Relaxed crystal structures

CaLaAlTiO6 (Pc), relaxed in r2SCAN:
{"group": "Pc", "cell": {"a": 5.396, "b": 5.395, "c": 9.329, "beta": 125.3}, "sites": [["Ca", "2a", 0.005, 0.2259, 0], ["La", "2a", 0.4956, 0.2633, 0.4992], ["Al", "2a", 0.249, 0.2508, 0.75], ["Ti", "2a", 0.748, 0.251, 0.2489], ["O", "2a", 0.0497, 0.0164, 0.2783], ["O", "2a", 0.4374, 0.4775, 0.217], ["O", "2a", 0.4863, 0.0233, 0.7213], ["O", "2a", 0.559, 0.256, 0.9967], ["O", "2a", 0.9477, 0.241, 0.5029], ["O", "2a", 0.01, 0.4723, 0.7829]]}

LaSmGaAlO6 (Pc), relaxed in r2SCAN:
{"group": "Pc", "cell": {"a": 5.399, "b": 5.412, "c": 9.339, "beta": 125.24}, "sites": [["Sm", "2a", 0.006, 0.2142, 0], ["La", "2a", 0.4921, 0.2692, 0.4998], ["Al", "2a", 0.2462, 0.2523, 0.7502], ["Ga", "2a", 0.7456, 0.2538, 0.2495], ["O", "2a", 0.0559, 0.0176, 0.2848], ["O", "2a", 0.418, 0.4719, 0.2099], ["O", "2a", 0.4776, 0.0256, 0.7158], ["O", "2a", 0.5687, 0.2579, 0.9952], ["O", "2a", 0.9396, 0.2348, 0.5046], ["O", "2a", 0.0082, 0.4631, 0.7897]]}

LaSmAl2O6 (Pmn21), relaxed in r2SCAN:
{"group": "Pmn2_1", "cell": {"a": 7.513, "b": 5.316, "c": 5.345}, "sites": [["La", "2a", 0, 0.246, 0], ["Sm", "2a", 0, 0.7409, 0.4915], ["Al", "4b", 0.2499, 0.2492, 0.4989], ["O", "2a", 0, 0.2539, 0.5497], ["O", "2a", 0, 0.7514, 0.9337], ["O", "4b", 0.2183, 0.9881, 0.2614], ["O", "4b", 0.2201, 0.498, 0.2478]]}

LaYCoAlO6 (Pc), relaxed in r2SCAN:
{"group": "Pc", "cell": {"a": 5.303, "b": 5.341, "c": 9.183, "beta": 125.34}, "sites": [["Y", "2a", 0.008, 0.2045, 0], ["La", "2a", 0.4933, 0.2726, 0.5004], ["Al", "2a", 0.2475, 0.2537, 0.7511], ["Co", "2a", 0.7456, 0.2526, 0.2499], ["O", "2a", 0.0526, 0.0207, 0.2835], ["O", "2a", 0.4121, 0.4634, 0.2078], ["O", "2a", 0.4843, 0.0229, 0.7176], ["O", "2a", 0.5779, 0.2567, 0.9983], ["O", "2a", 0.9422, 0.23, 0.5019], ["O", "2a", 0.0004, 0.4593, 0.7923]]}

LaYCoAlO6 (P21), relaxed in r2SCAN:
{"group": "P2_1", "cell": {"a": 5.294, "b": 5.329, "c": 7.518, "beta": 89.99}, "sites": [["Y", "2a", 0.7422, 0.048, -0.0001], ["La", "2a", 0.7562, 0.9755, 0.5003], ["Al", "2a", 0.2486, 0.0031, 0.758], ["Co", "2a", 0.752, 0.5011, 0.756], ["O", "2a", 0.8305, 0.4813, -0.0002], ["O", "2a", 0.6957, 0.5043, 0.496], ["O", "2a", 0.4649, 0.2823, 0.7974], ["O", "2a", 0.5317, 0.7863, 0.7973], ["O", "2a", 0.966, 0.2145, 0.7253], ["O", "2a", 0.0371, 0.7168, 0.7252]]}

LaAcCoAlO6 (F-43m), relaxed in r2SCAN:
{"group": "F-43m", "cell": {"a": 7.646}, "sites": [["Al", "4a", 0, 0, 0], ["Co", "4b", 0.5, 0.5, 0.5], ["La", "4c", 0.25, 0.25, 0.25], ["Ac", "4d", 0.75, 0.75, 0.75], ["O", "24f", 0.2486, 0, 0]]}

LaAcCoAlO6 (R3), no spin, relaxed in r2SCAN:
{"group": "R3", "cell": {"a": 5.413, "c": 13.236}, "sites": [["Al", "3a", 0, 0, 0], ["Co", "3a", 0, 0, 0.4999], ["La", "3a", 0, 0, 0.25], ["Ac", "3a", 0, 0, 0.7499], ["O", "9b", 0.5228, 0.0019, 0.2504], ["O", "9b", 0.4854, -0.0018, 0.7494]]}

SrLaAlTiO6 (F-43m), relaxed in r2SCAN:
{"group": "F-43m", "cell": {"a": 7.686}, "sites": [["Al", "4a", 0, 0, 0], ["Ti", "4b", 0.5, 0.5, 0.5], ["La", "4c", 0.25, 0.25, 0.25], ["Sr", "4d", 0.75, 0.75, 0.75], ["O", "24f", 0.2468, 0, 0]]}

CaLaAlSiO6 (F-43m), relaxed in r2SCAN:
{"group": "F-43m", "cell": {"a": 7.386}, "sites": [["Al", "4a", 0, 0, 0], ["Si", "4b", 0.5, 0.5, 0.5], ["La", "4c", 0.25, 0.25, 0.25], ["Ca", "4d", 0.75, 0.75, 0.75], ["O", "24f", 0.2571, 0, 0]]}

LaAcCoAlO6 (P4/nmm), relaxed in r2SCAN:
{"group": "P4/nmm", "origin": 2, "cell": {"a": 5.405, "c": 7.645}, "sites": [["La", "2a", 0.75, 0.25, 0], ["Ac", "2b", 0.75, 0.25, 0.5], ["Al", "2c", 0.25, 0.25, 0.245], ["Co", "2c", 0.25, 0.25, 0.7528], ["O", "2c", 0.25, 0.25, 0], ["O", "2c", 0.25, 0.25, 0.4972], ["O", "8j", 0.0014, 0.0014, 0.2444]]}

LaAcCoAlO6 (P21/m), no spin, relaxed in r2SCAN:
{"group": "P2_1/m", "cell": {"a": 5.41, "b": 5.405, "c": 7.644, "beta": 90.01}, "sites": [["La", "2e", 0.2486, 0.25, 0], ["Co", "2e", 0.7502, 0.25, 0.7529], ["Al", "2e", 0.7499, 0.25, 0.245], ["Ac", "2e", 0.2493, 0.25, 0.5], ["O", "2e", 0.7385, 0.25, 0.4971], ["O", "2e", 0.767, 0.25, 0.0001], ["O", "4f", 0.0014, 0.5014, 0.7487], ["O", "4f", 0.4987, 0.5014, 0.7628]]}

LaAcCoAlO6 (P42/mmc), relaxed in r2SCAN:
{"group": "P4_2/mmc", "cell": {"a": 5.407, "c": 7.639}, "sites": [["La", "2e", 0, 0, 0.25], ["Ac", "2f", 0.5, 0.5, 0.25], ["Al", "2c", 0, 0.5, 0], ["Co", "2d", 0, 0.5, 0.5], ["O", "4i", 0, 0.5, 0.2485], ["O", "8q", 0.2451, 0.2478, 0]]}
